Relaxed structures from a DFT study of these cases:
- Zn (P63/mmc)
- pseudomorphic Zn on bare ZrN(100)

They can include metastable forms and reference structures, such as a clean host or a free molecule. Learned potentials proposed many of the starting structures, and made any amorphous part.

Whole layers (N8ZnZr8), relaxed in r2SCAN+rVV10 with the first 4 atoms held:
17
Lattice="2.693 -1.7953 0 1.7953 2.693 0 0 0 38.1" pbc="T T F"
Zr 0 0 2
N 2.244 0.449 2
N 0 0 4.289
Zr 2.244 0.449 4.289
Zr 0 0 6.583
N 2.244 0.449 6.588
N 0 0 8.847
Zr 2.244 0.449 8.884
Zr 0 0 11.136
N 2.244 0.449 11.185
N 0 0 13.413
Zr 2.244 0.449 13.466
Zr 0 0 15.718
N 2.244 0.449 15.783
N 0 0 17.999
Zr 2.244 0.449 17.985
Zn 2.244 0.449 20.994

Whole layers (N8ZnZr8), relaxed in r2SCAN+rVV10 with the first 4 atoms held:
17
Lattice="2.693 -1.7953 0 1.7953 2.693 0 0 0 38.1" pbc="T T F"
Zr 0 0 2
N 2.244 0.449 2
N 0 0 4.289
Zr 2.244 0.449 4.289
Zr 0 0 6.585
N 2.244 0.449 6.587
N 0 0 8.85
Zr 2.244 0.449 8.884
Zr 0 0 11.138
N 2.244 0.449 11.182
N 0 0 13.419
Zr 2.244 0.449 13.459
Zr 0 0 15.721
N 2.244 0.449 15.79
N 0 0 17.976
Zr 2.244 0.449 18.003
Zn 1.347 -0.898 20.595

Whole layers (N8ZnZr8), relaxed in PBEsol with the first 4 atoms held:
17
Lattice="2.693 -1.7953 0 1.7953 2.693 0 0 0 38.1" pbc="T T F"
Zr 0 0 2
N 2.244 0.449 2
N 0 0 4.289
Zr 2.244 0.449 4.289
Zr 0 0 6.559
N 2.244 0.449 6.564
N 0 0 8.818
Zr 2.244 0.449 8.839
Zr 0 0 11.098
N 2.244 0.449 11.102
N 0 0 13.371
Zr 2.244 0.449 13.354
Zr 0 0 15.648
N 2.244 0.449 15.7
N 0 0 17.811
Zr 2.244 0.449 17.973
Zn 0 0 20.016

Whole layers (N8ZnZr8), relaxed in rev-vdW-DF2 with the first 4 atoms held:
17
Lattice="2.693 -1.7953 0 1.7953 2.693 0 0 0 38.1" pbc="T T F"
Zr 0 0 2
N 2.244 0.449 2
N 0 0 4.289
Zr 2.244 0.449 4.289
Zr 0 0 6.584
N 2.244 0.449 6.587
N 0 0 8.863
Zr 2.244 0.449 8.879
Zr 0 0 11.16
N 2.244 0.449 11.165
N 0 0 13.45
Zr 2.244 0.449 13.44
Zr 0 0 15.747
N 2.244 0.449 15.807
N 0 0 17.928
Zr 2.244 0.449 18.1
Zn 0 0 20.235

Whole layers (N8ZnZr8), relaxed in RPBE with the first 4 atoms held:
17
Lattice="2.693 -1.7953 0 1.7953 2.693 0 0 0 38.1" pbc="T T F"
Zr 0 0 2
N 2.244 0.449 2
N 0 0 4.289
Zr 2.244 0.449 4.289
Zr 0 0 6.621
N 2.244 0.449 6.619
N 0 0 8.928
Zr 2.244 0.449 8.938
Zr 0 0 11.252
N 2.244 0.449 11.255
N 0 0 13.568
Zr 2.244 0.449 13.56
Zr 0 0 15.9
N 2.244 0.449 15.962
N 0 0 18.101
Zr 2.244 0.449 18.294
Zn 0 0 20.488

Whole layers (N8ZnZr8), relaxed in r2SCAN+rVV10 with the first 4 atoms held:
17
Lattice="2.693 -1.7953 0 1.7953 2.693 0 0 0 38.1" pbc="T T F"
Zr 0 0 2
N 2.244 0.449 2
N 0 0 4.289
Zr 2.244 0.449 4.289
Zr 0 0 6.583
N 2.244 0.449 6.586
N 0 0 8.864
Zr 2.244 0.449 8.875
Zr 0 0 11.163
N 2.244 0.449 11.156
Zr 2.244 0.449 13.429
N 0 0 13.454
Zr 0 0 15.755
N 2.244 0.449 15.807
N 0 0 17.902
Zr 2.244 0.449 18.155
Zn 0 0 20.138

Whole layers (N8Zn2Zr8), relaxed in r2SCAN+rVV10 with the first 4 atoms held:
18
Lattice="2.693 -1.7953 0 1.7953 2.693 0 0 0 38.1" pbc="T T F"
Zr 0 0 2
N 2.244 0.449 2
N 0 0 4.289
Zr 2.244 0.449 4.289
Zr 0 0 6.586
N 2.244 0.449 6.584
N 0 0 8.857
Zr 2.244 0.449 8.877
Zr 0 0 11.147
N 2.244 0.449 11.176
N 0 0 13.423
Zr 2.244 0.449 13.458
Zr 0 0 15.734
N 2.244 0.449 15.807
N 0 0 17.948
Zr 2.244 0.449 18.071
Zn 1.346 -0.898 20.708
Zn 0.898 1.346 21.692

Whole layers (N8Zn2Zr8), relaxed in r2SCAN+rVV10 with the first 4 atoms held:
18
Lattice="2.693 -1.7953 0 1.7953 2.693 0 0 0 38.1" pbc="T T F"
Zr 0 0 2
N 2.244 0.449 2
N 0 0 4.289
Zr 2.244 0.449 4.289
Zr 0 0 6.59
N 2.244 0.449 6.581
N 0 0 8.856
Zr 2.244 0.449 8.875
Zr 0 0 11.14
N 2.244 0.449 11.184
N 0 0 13.406
Zr 2.244 0.449 13.474
Zr 0 0 15.72
N 2.244 0.449 15.823
N 0 0 17.969
Zr 2.244 0.449 18.045
Zn 2.245 0.449 21.018
Zn 0.001 0.001 22.09

Whole layers (N8Zn2Zr8), relaxed in PBEsol with the first 4 atoms held:
18
Lattice="2.693 -1.7953 0 1.7953 2.693 0 0 0 38.1" pbc="T T F"
Zr 0 0 2
N 2.244 0.449 2
N 0 0 4.289
Zr 2.244 0.449 4.289
Zr 0 0 6.565
N 2.244 0.449 6.563
N 0 0 8.815
Zr 2.244 0.449 8.843
Zr 0 0 11.085
N 2.244 0.449 11.123
N 0 0 13.354
Zr 2.244 0.449 13.386
Zr 0 0 15.631
N 2.244 0.449 15.67
N 0 0 17.913
Zr 2.244 0.449 17.874
Zn 0 0 20.047
Zn 2.244 0.449 21.041

Whole layers (N8Zn2Zr8), relaxed in rev-vdW-DF2 with the first 4 atoms held:
18
Lattice="2.693 -1.7953 0 1.7953 2.693 0 0 0 38.1" pbc="T T F"
Zr 0 0 2
N 2.244 0.449 2
N 0 0 4.289
Zr 2.244 0.449 4.289
Zr 0 0 6.586
N 2.244 0.449 6.587
N 0 0 8.854
Zr 2.244 0.449 8.885
Zr 0 0 11.144
N 2.244 0.449 11.184
N 0 0 13.43
Zr 2.244 0.449 13.466
Zr 0 0 15.727
N 2.244 0.449 15.777
N 0 0 18.013
Zr 2.244 0.449 18.007
Zn 0 0 20.228
Zn 2.244 0.449 21.333

Whole layers (N8Zn2Zr8), relaxed in RPBE with the first 4 atoms held:
18
Lattice="2.693 -1.7953 0 1.7953 2.693 0 0 0 38.1" pbc="T T F"
Zr 0 0 2
N 2.244 0.449 2
N 0 0 4.289
Zr 2.244 0.449 4.289
Zr 0 0 6.618
N 2.244 0.449 6.621
N 0 0 8.913
Zr 2.244 0.449 8.946
Zr 0 0 11.231
N 2.244 0.449 11.274
N 0 0 13.542
Zr 2.244 0.449 13.583
Zr 0 0 15.874
N 2.244 0.449 15.949
N 0 0 18.151
Zr 2.244 0.449 18.215
Zn 0 0 20.592
Zn 2.244 0.449 21.948

Whole layers (N8Zn2Zr8), relaxed in r2SCAN+rVV10 with the first 4 atoms held:
18
Lattice="2.693 -1.7953 0 1.7953 2.693 0 0 0 38.1" pbc="T T F"
Zr 0 0 2
N 2.244 0.449 2
N 0 0 4.289
Zr 2.244 0.449 4.289
Zr 0 0 6.586
N 2.244 0.449 6.587
N 0 0 8.85
Zr 2.244 0.449 8.885
Zr 0 0 11.137
N 2.244 0.449 11.186
N 0 0 13.42
Zr 2.244 0.449 13.468
Zr 0 0 15.719
N 2.244 0.449 15.774
N 0 0 18.012
Zr 2.244 0.449 18
Zn 0 0 20.184
Zn 2.244 0.449 21.171

Whole layers (N8Zn3Zr8), relaxed in r2SCAN+rVV10 with the first 4 atoms held:
19
Lattice="2.693 -1.7953 0 1.7953 2.693 0 0 0 38.1" pbc="T T F"
Zr 0 0 2
N 2.244 0.449 2
N 0 0 4.289
Zr 2.244 0.449 4.289
Zr 0 0 6.587
N 2.244 0.449 6.583
N 0 0 8.855
Zr 2.244 0.449 8.877
Zr 0 0 11.141
N 2.244 0.449 11.181
N 0 0 13.414
Zr 2.244 0.449 13.467
Zr 0 0 15.725
N 2.244 0.449 15.811
N 1.795 2.693 17.972
Zr 2.244 0.448 18.056
Zn 2.245 0.457 20.991
Zn 2.694 -1.788 22.52
Zn 2.245 0.457 23.767

Whole layers (N8Zn3Zr8), relaxed in PBEsol with the first 4 atoms held:
19
Lattice="2.693 -1.7953 0 1.7953 2.693 0 0 0 38.1" pbc="T T F"
Zr 0 0 2
N 2.244 0.449 2
N 0 0 4.289
Zr 2.244 0.449 4.289
Zr 0 0 6.558
N 2.244 0.449 6.566
N 0.001 0.001 8.811
Zr 2.245 0.449 8.841
Zr 0.001 0.001 11.086
N 2.245 0.45 11.109
N 0.001 0.001 13.356
Zr 2.245 0.45 13.364
Zr 0.001 0.002 15.622
N 2.245 0.451 15.652
N 0.002 0.003 17.881
Zr 2.246 0.452 17.856
Zn 0.002 0.004 19.914
Zn 2.247 0.453 21.218
Zn 0.003 0.004 22.523

Whole layers (N8Zn3Zr8), relaxed in rev-vdW-DF2 with the first 4 atoms held:
19
Lattice="2.693 -1.7953 0 1.7953 2.693 0 0 0 38.1" pbc="T T F"
Zr 0 0 2
N 2.244 0.449 2
N 0 0 4.289
Zr 2.244 0.449 4.289
Zr 0 0 6.581
N 2.244 0.449 6.59
Zr 2.244 0.448 8.884
N 1.795 2.693 8.853
Zr 1.795 2.692 11.147
N 2.244 0.448 11.173
Zr 2.244 0.448 13.447
N 1.795 2.692 13.436
Zr 1.795 2.692 15.722
N 2.244 0.448 15.762
Zr 2.243 0.448 17.992
N 1.795 2.692 17.996
Zn 1.794 2.691 20.1
Zn 2.243 0.447 21.417
Zn 1.794 2.691 22.867

Whole layers (N8Zn3Zr8), relaxed in RPBE with the first 4 atoms held:
19
Lattice="2.693 -1.7953 0 1.7953 2.693 0 0 0 38.1" pbc="T T F"
Zr 0 0 2
N 2.244 0.449 2
N 0 0 4.289
Zr 2.244 0.449 4.289
Zr 0 0 6.614
N 2.244 0.449 6.624
N 0 0 8.912
Zr 2.244 0.449 8.948
Zr 0 0 11.233
N 2.244 0.449 11.267
N 0 0 13.554
Zr 2.244 0.449 13.568
Zr 0 0 15.875
N 2.244 0.449 15.916
N 0 0 18.175
Zr 2.244 0.449 18.18
Zn 0 0 20.39
Zn 2.244 0.449 21.802
Zn 0 0 23.358

Whole layers (N8Zn3Zr8), relaxed in r2SCAN+rVV10 with the first 4 atoms held:
19
Lattice="2.693 -1.7953 0 1.7953 2.693 0 0 0 38.1" pbc="T T F"
Zr 0 0 2
N 2.244 0.449 2
N 0 0 4.289
Zr 2.244 0.449 4.289
Zr 0 0 6.579
N 2.244 0.449 6.59
N 0 0 8.85
Zr 2.244 0.449 8.882
Zr 0 0 11.143
N 2.244 0.449 11.168
N 0 0 13.429
Zr 2.244 0.449 13.441
Zr 0 0 15.713
N 2.244 0.449 15.757
N 0 0 17.977
Zr 2.244 0.449 17.992
Zn 0 0 20.034
Zn 2.244 0.449 21.336
Zn 0 0 22.648
